Relaxed structures from a DFT study of the aqueous equilibrium [Au(H2O)4]³⁺ + C2H7NO ⇌ [Au(C2H7NO)(H2O)3]³⁺ + H2O; ligand, in any protonation state: ethanolamine

They can include metastable forms and fragments. Learned potentials proposed many of the starting structures.

A dissolved species (1 Au, 2 C, 13 H, 1 N and 4 O atoms, charge +3, singlet), relaxed in B3LYP-D4 in a continuum of water:
21
pbc="F F F"
Au 0.062 0.366 -1.264
N -0.624 -1.114 -0.053
C -0.958 -0.803 1.373
C 0.227 -0.789 2.309
O 1.021 0.4 2.11
H -1.473 -1.448 -0.532
H 0.065 -1.881 -0.112
H -1.631 -1.616 1.691
H -1.522 0.139 1.398
H 0.854 -1.684 2.166
H -0.158 -0.781 3.338
O 1.738 0.574 -0.209
O 0.771 1.792 -2.573
O -1.677 0.19 -2.305
H 2.377 -0.131 -0.44
H 1.41 2.401 -2.149
H -2.26 0.967 -2.173
H 1.728 0.448 2.778
H 1.517 0.511 0.867
H 0.06 2.35 -2.949
H -1.526 0.108 -3.27

A dissolved species (1 Au, 2 C, 13 H, 1 N and 4 O atoms, charge +3, singlet), relaxed in B3LYP-D4 in a continuum of water:
21
pbc="F F F"
Au -1.292 0.168 0.042
N 0.246 -0.91 0.816
C 1.601 -0.288 0.943
C 2.43 -0.319 -0.317
O 1.984 0.705 -1.256
H -0.087 -1.169 1.756
H 0.295 -1.786 0.273
H 1.485 0.73 1.34
H 2.128 -0.893 1.697
H 2.388 -1.301 -0.813
H 3.469 -0.078 -0.06
O -2.852 1.301 -0.683
O -0.368 0.405 -1.687
O -2.227 -0.035 1.855
H 2.553 0.733 -2.048
H -3.729 0.951 -0.426
H -2.846 1.362 -1.66
H -0.532 -0.383 -2.241
H 0.89 0.574 -1.556
H -3.03 -0.592 1.795
H -2.507 0.825 2.229

A dissolved species (1 Au, 2 C, 13 H, 1 N and 4 O atoms, charge +3, singlet), relaxed in B3LYP-D4 in a continuum of water:
21
pbc="F F F"
Au 1.078 -0.525 -0.555
N -0.953 -0.589 -0.626
C -1.732 0.616 -0.198
C -1.937 0.734 1.294
O -0.711 1.125 1.95
H -1.24 -1.424 -0.09
H -1.158 -0.791 -1.616
H -1.255 1.508 -0.626
H -2.723 0.499 -0.667
H -2.689 1.516 1.469
H -2.3 -0.215 1.72
O 1.081 -0.442 1.435
O 3.136 -0.554 -0.53
O 1.058 -0.56 -2.588
H 3.527 -0.011 -1.245
H 1.705 -1.199 -2.956
H 0.296 0.247 1.776
H -0.873 1.294 2.894
H 1.273 0.315 -2.974
H 0.911 -1.325 1.82
H 3.507 -0.219 0.312

A dissolved species (1 Au, 2 C, 13 H, 1 N and 4 O atoms, charge +3, singlet), relaxed in B3LYP-D4 in a continuum of water:
21
pbc="F F F"
Au 0.845 -0.261 0.931
N -1.126 0.199 0.732
C -1.802 -0.068 -0.576
C -1.557 0.993 -1.631
O -0.202 1.035 -2.118
H -1.589 -0.351 1.471
H -1.221 1.191 1.002
H -2.88 -0.08 -0.347
H -1.514 -1.073 -0.915
H -2.232 0.8 -2.476
H -1.765 1.996 -1.234
O 2.82 -0.76 1.224
O 1.303 1.309 -0.209
O 0.268 -1.812 2.114
H 0.007 0.231 -2.627
H 3.185 -1.271 0.472
H 3.398 0.023 1.334
H 0.728 1.232 -1.128
H 2.256 1.311 -0.431
H 0.926 -2.007 2.814
H 0.15 -2.637 1.598

A dissolved species (1 Au, 2 C, 13 H, 1 N and 4 O atoms, charge +3, singlet), relaxed in B3LYP-D4 in a continuum of water:
21
pbc="F F F"
Au -1.296 0.166 0.043
N 0.242 -0.911 0.82
C 1.6 -0.296 0.941
C 2.424 -0.334 -0.323
O 1.978 0.691 -1.261
H -0.091 -1.165 1.761
H 0.285 -1.79 0.28
H 1.491 0.723 1.337
H 2.127 -0.903 1.694
H 2.375 -1.316 -0.815
H 3.465 -0.098 -0.069
O -2.864 1.287 -0.686
O -0.374 0.401 -1.689
O -2.232 -0.046 1.852
H 2.545 0.715 -2.055
H -3.739 0.906 -0.465
H -2.835 1.378 -1.66
H -0.539 -0.386 -2.243
H 0.876 0.563 -1.559
H -3.145 -0.387 1.759
H -2.294 0.802 2.337

A dissolved species (1 Au, 2 C, 13 H, 1 N and 4 O atoms, charge +3, singlet), relaxed in B3LYP-D4 in a continuum of water:
21
pbc="F F F"
Au -1.292 0.167 0.044
N 0.247 -0.914 0.814
C 1.601 -0.289 0.947
C 2.429 -0.302 -0.314
O 1.975 0.731 -1.241
H -0.083 -1.182 1.752
H 0.299 -1.785 0.264
H 1.483 0.722 1.358
H 2.131 -0.904 1.692
H 2.393 -1.277 -0.821
H 3.466 -0.056 -0.054
O -2.858 1.294 -0.68
O -0.372 0.399 -1.686
O -2.219 0 1.866
H 2.551 0.782 -2.028
H -3.732 0.899 -0.483
H -2.813 1.412 -1.65
H -0.531 -0.391 -2.238
H 0.894 0.586 -1.55
H -2.888 -0.715 1.88
H -2.682 0.823 2.126

A dissolved species with 12 outer waters (1 Au, 2 C, 37 H, 1 N and 16 O atoms, charge +3, singlet), relaxed in B3LYP-D4 in a continuum of water:
57
pbc="F F F"
Au 0.165 0.941 0.624
N 1.66 -0.171 1.433
C 3.041 0.39 1.496
C 3.915 -0.013 0.327
O 3.506 0.629 -0.885
H 1.34 -0.412 2.392
H 1.627 -1.074 0.894
H 2.986 1.483 1.602
H 3.495 -0.009 2.415
H 3.89 -1.108 0.197
H 4.949 0.281 0.566
O -1.402 2.006 -0.154
O 1.027 0.865 -1.176
O -0.724 1.008 2.434
H 3.801 0.083 -1.669
H -2.232 1.39 -0.1
H -1.263 2.195 -1.135
H 0.688 -0.013 -1.648
H 2.059 0.783 -1.081
H -1.437 0.269 2.453
H -1.217 1.903 2.526
O -2.453 -0.889 2.288
H -1.891 -1.71 2.243
H -3.056 -1.009 3.038
O 0.902 -1.38 3.919
H 0.373 -0.898 4.575
H 1.626 -1.783 4.424
O -2.009 3.229 2.491
H -1.565 3.971 2.932
H -1.986 3.441 1.541
O -3.326 0.343 -0.03
H -4.231 0.729 0.09
H -3.128 -0.181 0.78
O 4.148 -0.896 -2.962
H 4.75 -0.484 -3.601
H 3.351 -1.148 -3.482
O -2.343 -0.279 -2.614
H -2.027 0.625 -2.814
H -2.752 -0.189 -1.725
O 0.151 -1.242 -2.219
H -0.792 -1.01 -2.436
H 0.632 -1.434 -3.059
O -5.809 1.413 0.305
H -5.776 2.298 0.704
H -6.289 1.54 -0.529
O -0.643 -2.868 2.19
H -0.062 -2.473 2.884
H -0.881 -3.751 2.512
O -1.066 2.291 -2.744
H -1.28 3.118 -3.203
H -0.113 2.148 -2.878
O 1.833 -1.67 -4.339
H 1.666 -1.136 -5.133
H 1.889 -2.585 -4.662
O 1.149 -2.562 0.052
H 0.438 -2.784 0.692
H 0.698 -2.208 -0.744

A dissolved species with 12 outer waters (1 Au, 2 C, 37 H, 1 N and 16 O atoms, charge +3, singlet), relaxed in B3LYP-D4 in a continuum of water:
57
pbc="F F F"
Au -1.012 0.296 -1.129
N -1.627 -1.449 -0.272
C -2.203 -1.405 1.105
C -1.172 -1.312 2.208
O -0.516 -0.036 2.205
H -2.353 -1.788 -0.915
H -0.841 -2.142 -0.328
H -2.751 -2.351 1.234
H -2.929 -0.584 1.154
H -0.422 -2.111 2.101
H -1.695 -1.452 3.167
O 0.653 0.349 -0.017
O -0.453 2.017 -2.064
O -2.779 0.314 -2.096
H 1.354 -0.421 -0.259
H 0.55 1.985 -2.318
H -3.409 0.803 -1.433
H 0.213 -0.045 2.897
H 0.306 0.195 0.936
H -0.536 2.772 -1.358
H -2.71 0.885 -2.948
O 0.436 -3.374 -0.447
H 0.317 -4.126 -1.047
H 0.696 -3.753 0.435
O 2.957 -1.891 2.108
H 3.898 -2.04 2.286
H 2.898 -1.659 1.154
O 2.068 2.828 0.112
H 1.697 1.934 0.255
H 2.76 2.94 0.781
O -4.117 1.555 -0.314
H -4.789 1.007 0.12
H -3.442 1.752 0.383
O -0.565 3.74 -0.187
H 0.368 3.636 0.1
H -1.099 3.248 0.484
O 1.544 -0.27 3.827
H 2.132 -0.799 3.234
H 2.025 0.553 4.004
O 2.047 2.088 -2.588
H 2.333 2.406 -1.705
H 2.471 1.207 -2.704
O 3.221 -0.439 -2.912
H 2.89 -0.885 -3.709
H 4.184 -0.405 -3.027
O 1.348 -4.155 1.977
H 1.941 -3.383 2.135
H 0.69 -4.119 2.687
O 2.279 -1.431 -0.561
H 2.685 -1.188 -1.43
H 1.701 -2.226 -0.698
O -2.389 1.778 -4.163
H -1.642 2.253 -3.752
H -3.065 2.453 -4.334
O -2.115 2.183 1.499
H -1.579 1.428 1.834
H -2.451 2.633 2.29
